Relaxed structures from a DFT study of one He atom in amorphous Al2SiO5

They can include metastable forms, forms that only their symmetry keeps from distorting, and reference structures, such as a clean host or a free molecule. Many lattices were held, and may come from another functional. Learned potentials proposed many of the starting structures, and made any amorphous part.

A cell of the film with one added He (28 Al, 1 He, 70 O and 14 Si atoms), relaxed in r2SCAN+rVV10:
113
Lattice="10.927 -0.2138 -0.2099 -0.2138 11.1289 -0.0588 -0.2099 -0.0588 11.3736" pbc="T T T"
O 1.281 4.697 0.009
Al 5.722 8.303 0.044
O 2.976 0.136 0.086
O 9.634 4.752 0.109
O 3.804 4.403 0.231
Al 8.445 3.473 0.308
O 10.67 2.095 0.48
O 6.947 4.363 0.49
O 2.62 6.771 0.733
Si 3.152 9.818 0.661
Al 1.229 1.078 0.781
Al 5.344 3.756 0.944
Si 2.502 5.154 0.869
Si 1.211 7.614 0.851
O 1.672 9.139 0.887
Al 6.82 1.072 1.181
Al 6.598 6.082 1.198
O 8.293 2.038 1.425
Al 9.819 5.962 1.404
O 8.283 6.774 1.351
O 2.26 2.086 1.727
O 6.098 7.843 1.743
O 5.647 2.283 1.845
O 8.565 9.608 1.838
O 0.046 0.265 2
Al 9.958 1.627 2.016
O 6.198 10.87 2.133
O 0.545 6.892 2.203
O 3.727 9.893 2.174
O 5.418 5.11 2.272
Al 7.74 8.171 2.334
O 2.349 4.796 2.468
Si 9.768 10.241 2.646
O 9.472 4.915 2.744
Al 1.775 3.125 2.978
Si 4.957 10.418 3.036
O -0.015 2.989 3.24
O 9.347 0.535 3.484
Al 5.652 2.201 3.621
O 10.365 9.153 3.589
Al 1.748 6.27 3.666
O 4.629 0.708 3.823
Si 10.361 4.161 3.81
Al 4.941 5.327 3.992
O 7.946 7.65 3.967
O 7.213 1.903 4.241
O 5.323 9.381 4.242
O 1.873 10.493 4.309
O 2.455 2.415 4.425
O 3.478 6.308 4.377
O 4.84 3.522 4.488
O 0.806 5.057 4.471
Al 2.976 0.72 4.597
O 1.562 7.726 4.72
Si 8.306 0.867 4.765
Al 0.773 9.308 4.85
O 9.468 3.725 5.044
O 6.095 6.079 5.006
O 7.444 10.599 5.121
Si 7.398 6.963 5.291
Si 6.186 9.727 5.607
Al 3.625 2.864 5.671
Al 2.991 7.511 5.749
O 9.146 1.397 6.039
O 3.593 1.151 6.249
O 6.916 8.361 6.227
O 8.398 6.205 6.28
Si 9.747 2.872 6.377
O 0.256 9.508 6.497
O 5.225 10.348 6.685
O 3.309 3.999 6.829
O 2.839 9.082 6.755
O 0.382 2.984 6.957
O 3.108 6.599 7.198
Al 3.689 10.861 7.324
O 8.804 3.639 7.473
Si 1.375 9.334 7.612
He 10.112 -0.145 7.947
Si 3.231 5.199 7.862
Al 8.681 5.678 7.907
Al 7.261 8.396 8.085
O 1.986 10.747 8.223
O 6.318 2.11 8.431
Al 1.176 3.175 8.472
O 5.917 7.437 8.494
O 7.275 10.081 8.54
O 8.756 7.519 8.559
Al 7.607 3.236 8.698
O 0.853 8.366 8.787
O 2.071 4.686 8.912
O 7.283 4.987 8.879
O 10.237 5.553 8.854
O 4.466 4.929 8.961
O 4.333 0.432 9.06
Al 10.4 7.315 9.226
O 2.521 2.309 9.277
Al 5.882 5.983 9.341
Si 5.489 1.421 9.618
O -0.182 3.089 9.553
Al 2.368 0.581 9.765
Al 3.502 3.657 9.931
O 8.393 2.616 10.129
Si 7.405 10.437 10.097
Al 9.997 1.463 10.24
Al 10.593 4.419 10.186
O 0.68 0.745 10.407
O 8.991 0.024 10.486
O 4.875 2.623 10.565
O 6.445 0.578 10.74
O 6.878 9.187 10.929
O 5.66 6.504 10.999
O 3.98 8.985 11.113
O -0.23 7.343 11.196

A cell of the film with one added He (28 Al, 1 He, 70 O and 14 Si atoms), relaxed in r2SCAN+rVV10:
113
Lattice="10.927 -0.2138 -0.2099 -0.2138 11.1289 -0.0588 -0.2099 -0.0588 11.3736" pbc="T T T"
O 1.284 4.695 0.007
Al 5.727 8.308 0.044
O 2.977 0.141 0.088
O 9.637 4.744 0.127
O 3.809 4.407 0.225
Al 8.442 3.469 0.309
O 10.666 2.088 0.475
O 6.947 4.363 0.489
O 2.619 6.775 0.72
Si 3.154 9.822 0.661
Al 1.228 1.08 0.781
Al 5.345 3.756 0.944
Si 2.506 5.157 0.862
Si 1.211 7.617 0.852
O 1.673 9.143 0.882
Al 6.816 1.07 1.178
Al 6.598 6.083 1.197
O 8.29 2.034 1.422
Al 9.822 5.967 1.409
O 8.283 6.775 1.35
O 2.252 2.092 1.731
O 6.1 7.845 1.742
O 5.648 2.284 1.846
O 8.564 9.607 1.842
O 0.044 0.262 2
Al 9.955 1.622 2.012
O 6.195 10.869 2.129
O 0.553 6.895 2.207
O 3.723 9.894 2.176
O 5.419 5.111 2.271
Al 7.741 8.169 2.338
O 2.363 4.802 2.46
Si 9.767 10.24 2.65
O 9.475 4.934 2.761
Al 1.77 3.138 2.981
Si 4.956 10.418 3.036
O -0.024 2.988 3.232
O 9.346 0.533 3.487
Al 5.655 2.2 3.622
O 10.365 9.152 3.593
Al 1.754 6.272 3.662
O 4.629 0.708 3.824
Si 10.365 4.159 3.808
Al 4.938 5.327 3.989
O 7.948 7.646 3.97
O 7.216 1.905 4.246
O 5.324 9.38 4.24
O 1.873 10.49 4.315
O 2.451 2.416 4.423
O 0.829 5.031 4.448
O 3.48 6.316 4.373
O 4.838 3.521 4.485
Al 2.973 0.721 4.594
O 1.556 7.724 4.724
Si 8.309 0.867 4.771
Al 0.77 9.309 4.859
O 6.092 6.077 5.005
O 9.48 3.729 5.051
O 7.439 10.602 5.127
Si 7.394 6.961 5.293
Si 6.182 9.727 5.607
Al 3.622 2.864 5.668
Al 2.991 7.516 5.748
O 9.153 1.394 6.046
O 3.589 1.152 6.248
O 6.912 8.36 6.225
O 8.387 6.203 6.289
Si 9.752 2.872 6.382
O 0.244 9.519 6.505
He 0.263 6.311 6.687
O 5.214 10.342 6.682
O 3.311 4.001 6.826
O 2.825 9.083 6.757
O 0.388 2.988 6.959
O 3.126 6.602 7.194
Al 3.681 10.861 7.322
O 8.806 3.639 7.476
Si 1.363 9.339 7.62
Si 3.237 5.201 7.858
Al 8.676 5.681 7.917
Al 7.258 8.394 8.08
O 1.983 10.749 8.227
O 6.318 2.109 8.428
Al 1.179 3.181 8.474
O 5.916 7.435 8.492
O 7.267 10.081 8.529
O 8.751 7.521 8.561
Al 7.607 3.235 8.697
O 0.842 8.368 8.794
O 2.074 4.693 8.907
O 7.28 4.984 8.884
O 10.222 5.554 8.878
O 4.47 4.927 8.959
O 4.331 0.433 9.058
Al 10.391 7.317 9.239
O 2.523 2.313 9.277
Al 5.882 5.984 9.342
Si 5.49 1.42 9.615
O -0.18 3.09 9.552
Al 2.371 0.584 9.766
Al 3.506 3.658 9.928
O 8.395 2.618 10.128
Si 7.406 10.436 10.085
Al 10 1.461 10.232
Al 10.588 4.413 10.197
O 0.682 0.744 10.404
O 8.997 0.021 10.457
O 4.877 2.621 10.565
O 6.448 0.577 10.736
O 6.883 9.189 10.924
O 5.661 6.508 10.999
O 3.986 8.993 11.114
O -0.24 7.347 11.21

A cell of the film with one added He (28 Al, 1 He, 70 O and 14 Si atoms), relaxed in r2SCAN+rVV10:
113
Lattice="10.927 -0.2138 -0.2099 -0.2138 11.1289 -0.0588 -0.2099 -0.0588 11.3736" pbc="T T T"
O 1.286 4.699 0.005
Al 5.728 8.306 0.042
O 2.979 0.136 0.088
O 9.641 4.749 0.12
O 3.806 4.403 0.229
Al 8.448 3.472 0.314
O 10.671 2.087 0.48
O 6.952 4.364 0.492
O 2.621 6.771 0.736
Si 3.155 9.816 0.659
Al 1.228 1.074 0.782
Al 5.347 3.756 0.94
Si 2.504 5.154 0.87
Si 1.211 7.614 0.851
O 1.673 9.139 0.882
Al 6.821 1.069 1.182
Al 6.599 6.084 1.196
O 8.284 6.777 1.35
O 8.294 2.036 1.428
Al 9.818 5.962 1.413
O 2.259 2.084 1.726
O 6.1 7.846 1.741
O 5.651 2.283 1.843
O 8.563 9.613 1.843
O 0.045 0.264 2.008
Al 9.958 1.626 2.018
O 6.197 10.871 2.135
O 0.544 6.896 2.206
O 3.727 9.888 2.173
O 5.412 5.115 2.261
Al 7.741 8.172 2.336
O 2.346 4.796 2.468
Si 9.763 10.245 2.656
O 9.466 4.922 2.759
Al 1.772 3.125 2.974
Si 4.954 10.417 3.036
O -0.02 2.994 3.234
O 9.342 0.541 3.491
Al 5.646 2.2 3.618
O 10.355 9.158 3.602
Al 1.735 6.276 3.671
O 4.623 0.707 3.82
Si 10.358 4.159 3.815
Al 4.922 5.335 3.974
O 7.953 7.648 3.966
O 5.32 9.38 4.241
O 7.203 1.907 4.258
O 1.875 10.481 4.31
O 2.434 2.405 4.425
O 3.465 6.321 4.369
O 4.811 3.524 4.457
O 0.803 5.053 4.475
Al 2.97 0.714 4.596
O 1.537 7.722 4.74
Si 8.302 0.87 4.775
Al 0.763 9.313 4.864
O 9.47 3.708 5.049
O 6.079 6.093 4.981
O 7.438 10.6 5.121
Si 7.389 6.961 5.284
Si 6.181 9.727 5.606
Al 3.611 2.866 5.658
Al 2.981 7.516 5.752
O 9.145 1.387 6.056
O 3.591 1.154 6.246
O 6.913 8.359 6.221
O 8.374 6.19 6.28
Si 9.755 2.862 6.386
He 6.37 3.928 6.474
O 0.243 9.54 6.51
O 5.219 10.344 6.684
O 3.327 4.006 6.818
O 2.826 9.087 6.754
O 0.392 2.975 6.959
O 3.122 6.603 7.197
Al 3.687 10.866 7.324
O 8.823 3.636 7.486
Si 1.367 9.347 7.617
Si 3.243 5.2 7.857
Al 8.686 5.676 7.908
Al 7.265 8.39 8.077
O 1.991 10.752 8.228
O 6.335 2.101 8.44
Al 1.181 3.176 8.476
O 5.925 7.429 8.488
O 7.273 10.075 8.532
O 8.761 7.516 8.55
Al 7.62 3.233 8.706
O 0.852 8.369 8.787
O 2.082 4.686 8.904
O 7.296 4.983 8.891
O 10.242 5.554 8.857
O 4.476 4.926 8.958
O 4.338 0.435 9.06
Al 10.403 7.316 9.227
O 2.527 2.311 9.279
Al 5.892 5.979 9.343
Si 5.497 1.418 9.621
O -0.175 3.091 9.556
Al 2.375 0.584 9.769
Al 3.509 3.659 9.928
O 8.403 2.615 10.137
Si 7.41 10.433 10.087
Al 10.002 1.463 10.236
Al 10.593 4.42 10.19
O 0.684 0.743 10.405
O 9 0.02 10.461
O 4.882 2.624 10.565
O 6.452 0.573 10.742
O 6.886 9.186 10.925
O 5.664 6.506 10.997
O 3.985 8.986 11.11
O -0.229 7.343 11.197

A cell of the film with one added He (28 Al, 1 He, 70 O and 14 Si atoms), relaxed in r2SCAN+rVV10:
113
Lattice="10.927 -0.2138 -0.2099 -0.2138 11.1289 -0.0588 -0.2099 -0.0588 11.3736" pbc="T T T"
O 1.29 4.716 0.005
Al 5.737 8.314 0.049
O 2.967 0.141 0.087
O 9.639 4.752 0.113
O 3.808 4.409 0.233
Al 8.447 3.473 0.308
O 10.669 2.095 0.476
O 6.95 4.365 0.49
Si 3.154 9.83 0.671
Al 1.225 1.076 0.774
O 2.626 6.776 0.776
Al 5.347 3.756 0.944
Si 2.506 5.156 0.88
Si 1.211 7.615 0.861
O 1.676 9.14 0.885
Al 6.819 1.07 1.179
Al 6.598 6.085 1.198
O 8.294 2.036 1.423
Al 9.816 5.956 1.415
O 8.285 6.774 1.353
O 2.257 2.083 1.722
O 6.104 7.846 1.745
O 5.652 2.285 1.848
O 8.559 9.612 1.841
O 0.042 0.264 1.996
Al 9.958 1.627 2.014
O 6.194 10.868 2.127
O 0.534 6.894 2.209
O 3.716 9.906 2.188
O 5.418 5.112 2.271
Al 7.745 8.17 2.339
O 2.343 4.787 2.474
Si 9.765 10.243 2.646
O 9.464 4.905 2.75
Al 1.775 3.117 2.976
Si 4.958 10.42 3.039
O -0.014 2.986 3.239
O 9.35 0.535 3.49
Al 5.66 2.203 3.624
O 10.364 9.149 3.581
Al 1.739 6.271 3.667
O 4.637 0.71 3.829
Si 10.358 4.154 3.814
Al 4.934 5.332 3.987
O 7.95 7.645 3.969
O 7.219 1.903 4.25
O 5.324 9.378 4.24
O 1.874 10.487 4.303
O 2.456 2.407 4.422
O 3.472 6.318 4.362
O 4.839 3.523 4.486
O 0.798 5.058 4.476
Al 2.979 0.712 4.595
O 1.546 7.725 4.728
Si 8.31 0.863 4.774
Al 0.766 9.313 4.85
O 9.467 3.705 5.045
O 6.089 6.08 5.005
O 7.439 10.597 5.122
Si 7.396 6.959 5.292
Si 6.183 9.723 5.607
Al 3.627 2.855 5.666
Al 2.985 7.516 5.742
O 9.149 1.383 6.057
O 3.594 1.143 6.247
O 6.914 8.356 6.226
O 8.395 6.198 6.279
Si 9.748 2.862 6.383
O 0.241 9.55 6.492
O 5.217 10.335 6.685
O 3.307 3.975 6.836
O 2.821 9.08 6.756
O 0.385 2.98 6.96
O 3.132 6.58 7.167
Al 3.686 10.859 7.326
O 8.806 3.637 7.476
Si 1.357 9.353 7.606
Si 3.242 5.189 7.851
Al 8.682 5.678 7.908
Al 7.255 8.395 8.083
O 1.987 10.753 8.223
O 6.316 2.113 8.431
Al 1.181 3.182 8.472
O 5.91 7.439 8.494
O 7.269 10.083 8.528
O 8.747 7.518 8.56
Al 7.607 3.238 8.698
O 0.829 8.382 8.774
O 2.078 4.693 8.905
O 7.285 4.988 8.881
O 10.237 5.559 8.854
O 4.475 4.922 8.955
O 4.333 0.435 9.061
Al 10.392 7.322 9.227
O 2.524 2.315 9.282
Al 5.884 5.985 9.342
Si 5.49 1.422 9.619
O -0.176 3.101 9.555
He 3.061 7.191 9.669
Al 2.369 0.587 9.764
Al 3.505 3.662 9.932
O 8.395 2.62 10.128
Si 7.41 10.44 10.084
Al 10 1.471 10.231
Al 10.598 4.43 10.188
O 0.678 0.749 10.397
O 8.999 0.028 10.456
O 4.876 2.624 10.57
O 6.45 0.578 10.737
O 6.895 9.188 10.921
O 5.662 6.512 10.999
O 4.005 9.019 11.133
O -0.217 7.344 11.193

A cell of the film with one added He (28 Al, 1 He, 70 O and 14 Si atoms), relaxed in r2SCAN+rVV10:
113
Lattice="10.927 -0.2138 -0.2099 -0.2138 11.1289 -0.0588 -0.2099 -0.0588 11.3736" pbc="T T T"
O 1.271 4.689 -0.004
Al 5.713 8.296 0.042
O 2.96 0.127 0.078
O 9.622 4.741 0.106
O 3.796 4.395 0.217
Al 8.434 3.459 0.304
O 10.657 2.082 0.47
O 6.938 4.351 0.486
O 2.608 6.764 0.717
Si 3.139 9.81 0.655
Al 1.216 1.066 0.77
Si 1.198 7.605 0.838
Al 5.333 3.742 0.933
Si 2.493 5.147 0.852
O 1.66 9.13 0.878
Al 6.808 1.057 1.174
Al 6.585 6.07 1.195
O 8.282 2.022 1.418
Al 9.806 5.949 1.404
O 8.27 6.761 1.356
O 2.241 2.075 1.722
O 6.084 7.832 1.74
O 5.639 2.272 1.838
O 8.543 9.593 1.843
O 0.028 0.247 1.984
Al 9.948 1.611 2.007
O 6.182 10.858 2.126
O 0.533 6.88 2.19
O 3.71 9.886 2.17
O 5.404 5.095 2.263
Al 7.722 8.155 2.343
O 2.345 4.789 2.449
Si 9.755 10.225 2.638
O 9.464 4.903 2.745
Al 1.762 3.124 2.969
Si 4.941 10.41 3.031
O -0.029 2.972 3.233
O 9.342 0.52 3.48
Al 5.649 2.189 3.615
Al 1.746 6.263 3.648
O 10.358 9.134 3.574
O 4.62 0.702 3.817
Si 10.358 4.145 3.804
Al 4.918 5.307 3.977
O 7.909 7.629 3.977
O 7.212 1.893 4.235
O 5.304 9.376 4.24
O 1.848 10.512 4.282
O 2.447 2.421 4.415
O 0.812 5.036 4.446
O 3.462 6.284 4.365
O 4.836 3.508 4.48
Al 2.964 0.725 4.585
O 1.588 7.742 4.68
Si 8.303 0.854 4.761
Al 0.774 9.311 4.829
He 10.202 6.838 4.945
O 9.469 3.725 5.048
O 6.038 6.08 5.008
O 7.434 10.588 5.113
Si 7.343 6.953 5.3
Si 6.169 9.73 5.603
Al 3.617 2.862 5.663
Al 2.995 7.505 5.73
O 9.144 1.383 6.037
O 3.575 1.15 6.241
O 6.883 8.358 6.227
O 8.306 6.178 6.308
Si 9.738 2.862 6.377
O 0.249 9.506 6.477
O 2.83 9.081 6.738
O 5.213 10.362 6.677
O 3.306 3.998 6.82
O 0.374 2.976 6.953
O 3.092 6.596 7.184
Al 3.673 10.86 7.314
O 8.789 3.623 7.472
Si 1.364 9.328 7.596
Si 3.22 5.197 7.851
Al 8.653 5.667 7.92
Al 7.245 8.383 8.079
O 1.973 10.739 8.212
O 6.304 2.095 8.423
Al 1.165 3.169 8.468
O 5.905 7.422 8.493
O 7.257 10.069 8.527
O 8.743 7.511 8.555
Al 7.594 3.22 8.695
O 10.22 5.543 8.847
O 0.84 8.354 8.764
O 2.061 4.681 8.9
O 7.268 4.967 8.895
O 4.453 4.924 8.952
O 4.317 0.423 9.055
Al 10.39 7.307 9.213
O 2.511 2.302 9.269
Al 5.869 5.971 9.342
O -0.194 3.082 9.546
Si 5.477 1.408 9.612
Al 2.357 0.572 9.755
Al 3.493 3.649 9.918
O 8.382 2.601 10.125
Si 7.394 10.424 10.083
Al 9.986 1.453 10.228
Al 10.578 4.411 10.18
O 0.667 0.735 10.393
O 8.984 0.01 10.458
O 4.865 2.613 10.558
O 6.435 0.565 10.732
O 6.869 9.177 10.921
O 5.648 6.495 10.998
O 3.972 8.981 11.109
O -0.24 7.336 11.182

A cell of the film with one added He (28 Al, 1 He, 70 O and 14 Si atoms), relaxed in r2SCAN+rVV10:
113
Lattice="10.927 -0.2138 -0.2099 -0.2138 11.1289 -0.0588 -0.2099 -0.0588 11.3736" pbc="T T T"
O 1.286 4.715 0.015
Al 5.745 8.32 0.037
O 3.001 0.156 0.091
O 9.641 4.769 0.106
O 3.813 4.413 0.228
Al 8.453 3.49 0.309
O 10.683 2.101 0.481
O 6.958 4.378 0.51
O 2.636 6.786 0.714
Si 3.174 9.834 0.655
Al 1.242 1.091 0.785
Si 1.232 7.633 0.847
Si 2.514 5.17 0.867
O 1.689 9.159 0.864
Al 5.35 3.778 0.956
Al 6.831 1.093 1.186
Al 6.605 6.102 1.202
O 8.306 2.058 1.431
Al 9.848 5.992 1.389
O 8.296 6.782 1.362
O 2.276 2.102 1.726
O 6.114 7.864 1.738
O 8.574 9.619 1.848
O 5.662 2.306 1.857
O 0.057 0.275 2.009
Al 9.972 1.641 2.02
O 6.202 10.888 2.127
O 0.576 6.925 2.208
O 3.738 9.891 2.174
O 5.402 5.145 2.267
Al 7.753 8.18 2.344
O 2.364 4.815 2.465
O 9.552 4.952 2.744
Si 9.775 10.256 2.657
Al 1.796 3.142 2.977
Si 4.966 10.428 3.034
O 0.007 2.996 3.24
O 9.354 0.551 3.491
Al 5.653 2.204 3.631
O 10.361 9.171 3.611
He 7.408 4.298 3.704
Al 1.75 6.294 3.673
O 4.626 0.714 3.818
Si 10.404 4.171 3.814
Al 4.928 5.353 3.99
O 7.94 7.645 3.973
O 5.345 9.398 4.24
O 7.199 1.873 4.273
O 1.88 10.493 4.318
O 2.462 2.42 4.425
O 3.473 6.345 4.372
O 4.842 3.538 4.484
O 0.854 5.048 4.487
Al 2.979 0.725 4.602
Si 8.32 0.863 4.783
O 1.539 7.733 4.753
Al 0.768 9.325 4.874
O 9.498 3.727 5.039
O 6.062 6.113 5.025
O 7.479 10.585 5.139
Si 7.384 6.973 5.302
Si 6.2 9.738 5.611
Al 3.629 2.876 5.67
Al 2.987 7.528 5.759
O 9.164 1.401 6.052
O 6.919 8.369 6.237
O 3.6 1.163 6.252
O 8.384 6.201 6.281
Si 9.767 2.879 6.378
O 0.254 9.551 6.521
O 5.232 10.362 6.68
O 3.32 4.013 6.829
O 2.837 9.098 6.763
O 0.402 2.994 6.96
O 3.125 6.613 7.203
Al 3.699 10.875 7.328
O 8.822 3.65 7.471
Si 1.378 9.357 7.628
Si 3.246 5.211 7.863
Al 8.692 5.691 7.909
Al 7.272 8.41 8.09
O 2.003 10.762 8.236
O 6.336 2.121 8.43
Al 1.194 3.188 8.475
O 5.929 7.453 8.505
O 7.283 10.098 8.534
O 8.766 7.529 8.558
Al 7.625 3.247 8.696
O 0.86 8.381 8.799
O 2.089 4.7 8.915
O 7.298 4.996 8.883
O 10.249 5.566 8.857
O 4.484 4.939 8.959
O 4.352 0.447 9.062
Al 10.408 7.327 9.235
O 2.54 2.323 9.279
Al 5.897 5.994 9.343
Si 5.509 1.435 9.62
O -0.165 3.101 9.553
Al 2.39 0.598 9.773
Al 3.522 3.668 9.929
O 8.408 2.632 10.131
Si 7.422 10.453 10.09
Al 10.017 1.475 10.237
Al 10.602 4.428 10.187
O 0.699 0.756 10.409
O 9.014 0.035 10.464
O 4.896 2.637 10.568
O 6.467 0.593 10.742
O 6.903 9.2 10.923
O 5.676 6.518 10.999
O 4.004 9.006 11.105
O -0.229 7.353 11.213

A cell of the film with one added He (28 Al, 1 He, 70 O and 14 Si atoms), relaxed in r2SCAN+rVV10:
113
Lattice="11.0109 -0.311 -0.2286 -0.3067 11.0118 0.2055 -0.2306 0.2105 10.8225" pbc="T T T"
Si 9.356 2.617 0.055
O 7.955 6.25 0.064
O 1.315 3.647 0.322
O 9.729 4.288 0.306
O 7.814 2.18 0.376
O 1.599 0.856 0.622
Al 2.615 6.565 0.587
O 0.923 9.418 0.734
Al 0.017 7.925 0.761
O 10.36 1.851 0.983
O 5.511 1.01 1.136
Al 4.101 9.538 1.173
Al 0.349 4.799 1.326
O 0.965 6.443 1.303
O 3.593 7.861 1.261
O 3.431 5.24 1.458
Si 7.146 1.322 1.583
O 6.131 6.619 1.617
Al 1.097 2.275 1.652
O 9.722 7.585 1.703
O 7.391 10.789 1.754
Al 8.014 6.781 1.855
Si 1.294 10.524 1.928
O 3.007 2.562 2.112
O 3.025 10.633 2.089
Al 4.124 1.203 2.279
O 5.415 9.105 2.303
Si 3.698 4.044 2.513
Al 4.809 7.36 2.492
O 5.242 3.684 2.683
O 0.725 3.866 2.736
Si 6.881 9.67 2.808
O 1.048 0.813 2.871
O 7.83 8.357 2.897
O 7.272 2.012 2.993
O 8.282 5.571 3.088
Al 9.659 8.624 3.177
O 0.944 9.373 3.151
O 9.575 10.287 3.636
Si 10.854 0.472 3.84
O 4.923 1.114 3.803
O 10.243 1.931 3.94
Al 6.1 2.869 3.986
O 3.095 4.399 4.01
O 4.128 7.055 4.007
O 6.611 10.281 4.246
Al 0.21 3.639 4.411
Si 8.518 4.963 4.526
O 10.362 7.784 4.548
Al 1.103 8.435 4.573
O 10.177 4.692 4.684
Si 5.628 -0.05 4.751
Al 3.009 6.01 4.751
O 1.412 6.713 4.805
O 7.409 3.878 4.987
He 6.435 7.798 5.157
O 4.251 9.825 5.283
O 5.071 3.269 5.417
O 0.598 0.59 5.537
Al 10.692 6.302 5.507
O 1.428 3.379 5.687
Al 3.327 3.549 5.816
O 8.646 6.094 5.767
O 6.251 0.829 5.908
O 1.682 9.208 6.08
O 3.445 5.376 6.344
Al 6.26 3.774 6.63
Al 3.406 9.09 6.566
O 3.069 2.011 6.822
O 10.185 2.209 6.813
O 6.303 5.656 6.797
Al 0.946 2.094 6.905
Al 0.484 10.282 6.912
Si 7.787 6.286 7.17
O 0.176 7.124 7.273
O 7.409 2.625 7.426
Al 4.638 6.053 7.51
O 10.01 9.665 7.49
Al 6.651 0.715 7.562
O 4.205 7.839 7.584
O 7.61 7.793 7.552
O 1.585 0.415 7.832
Si 8.96 2.173 7.814
Si 3.436 0.864 7.936
O 4.907 4.004 7.852
O 3.443 10.241 7.916
O 8.476 0.556 7.988
O 6.09 10.019 8.219
O 8.397 5.381 8.347
O 5.132 1.24 8.39
O 1.097 2.643 8.755
Si 9.323 10.394 8.755
Al 0.571 6.866 8.904
Al 7.138 8.776 8.857
Al 4.635 9.293 8.97
O 0.257 5.154 9.101
O 9.269 2.772 9.277
O 2.83 4.491 9.293
O 10.607 0.267 9.394
Si 4.413 4.166 9.379
O 3.055 1.166 9.536
Si 1.296 4.04 9.525
O 5.019 5.712 9.549
Al 1.246 1.03 9.649
O 8.472 9.415 9.691
O 10.256 7.075 9.833
O 2.03 7.25 9.785
O 5.784 8.163 9.837
Al 9.04 5.787 9.899
Al 4.736 1.281 10.166
O 4.833 3.054 10.396
O 4.359 10.334 10.453
Al 5.979 6.659 10.681

A cell of the film with one added He (28 Al, 1 He, 70 O and 14 Si atoms), relaxed in r2SCAN+rVV10:
113
Lattice="11.0109 -0.311 -0.2286 -0.3067 11.0118 0.2055 -0.2306 0.2105 10.8225" pbc="T T T"
Si 9.356 2.615 0.055
O 7.956 6.246 0.056
O 1.317 3.65 0.325
O 9.726 4.285 0.302
O 7.815 2.176 0.38
O 1.605 0.859 0.626
Al 2.605 6.562 0.587
O 0.913 9.421 0.737
Al 0.008 7.927 0.76
O 10.363 1.853 0.983
O 5.513 1.01 1.135
Al 4.089 9.53 1.164
Al 0.342 4.797 1.327
O 0.954 6.443 1.302
O 3.579 7.856 1.268
O 3.429 5.245 1.461
Si 7.148 1.315 1.585
O 6.131 6.609 1.609
Al 1.099 2.277 1.655
O 9.712 7.59 1.703
O 7.392 10.781 1.747
Al 8.009 6.773 1.85
Si 1.297 10.525 1.931
O 3.007 2.567 2.11
O 3.028 10.634 2.085
Al 4.121 1.206 2.272
O 5.413 9.089 2.271
Si 3.699 4.047 2.513
Al 4.809 7.35 2.485
O 5.244 3.689 2.681
O 0.722 3.867 2.738
Si 6.867 9.66 2.791
O 1.051 0.815 2.875
O 7.815 8.347 2.91
O 7.267 2.002 2.996
O 8.289 5.563 3.079
Al 9.642 8.618 3.18
O 0.964 9.377 3.155
O 9.577 10.284 3.622
Si 10.855 0.466 3.84
O 4.904 1.129 3.806
O 10.243 1.925 3.942
Al 6.098 2.869 3.984
O 3.097 4.403 4.011
O 4.165 7.046 4.018
O 6.563 10.283 4.212
Al 0.208 3.635 4.412
Si 8.519 4.964 4.523
O 10.365 7.784 4.545
Al 1.105 8.443 4.577
Si 5.602 -0.046 4.743
O 10.179 4.691 4.684
Al 3.023 6.017 4.751
O 1.425 6.722 4.8
O 7.412 3.877 4.985
O 4.222 9.833 5.275
O 5.074 3.271 5.416
O 0.584 0.576 5.543
Al 10.7 6.3 5.499
O 1.429 3.375 5.684
Al 3.328 3.551 5.813
O 8.641 6.103 5.756
O 6.245 0.814 5.903
He 8.162 9.826 5.951
O 1.677 9.203 6.092
O 3.446 5.377 6.346
Al 6.265 3.774 6.627
Al 3.402 9.092 6.571
O 3.074 2.016 6.822
O 10.188 2.21 6.813
O 6.3 5.661 6.786
Al 0.95 2.098 6.909
Al 0.493 10.281 6.928
Si 7.785 6.29 7.161
O 0.177 7.11 7.269
O 7.411 2.612 7.418
Al 4.641 6.057 7.508
Al 6.655 0.714 7.556
O 4.206 7.844 7.586
O 7.605 7.793 7.557
O 10.055 9.636 7.552
O 1.589 0.428 7.835
Si 8.963 2.166 7.813
Si 3.442 0.871 7.937
O 4.914 4.004 7.851
O 3.444 10.247 7.916
O 8.488 0.546 7.984
O 6.094 10.021 8.222
O 8.396 5.379 8.335
O 5.137 1.241 8.39
O 1.098 2.65 8.757
Si 9.335 10.392 8.781
Al 0.567 6.87 8.903
Al 7.141 8.778 8.863
Al 4.637 9.295 8.968
O 0.253 5.158 9.11
O 9.263 2.772 9.276
O 2.831 4.494 9.293
O 10.607 0.285 9.412
Si 4.415 4.167 9.376
O 3.06 1.175 9.537
Si 1.297 4.045 9.528
O 5.019 5.716 9.54
Al 1.25 1.04 9.653
O 8.469 9.419 9.709
O 10.25 7.078 9.829
O 2.026 7.252 9.786
O 5.784 8.165 9.838
Al 9.041 5.782 9.889
Al 4.741 1.284 10.166
O 4.838 3.058 10.395
O 4.353 10.334 10.449
Al 5.981 6.657 10.673
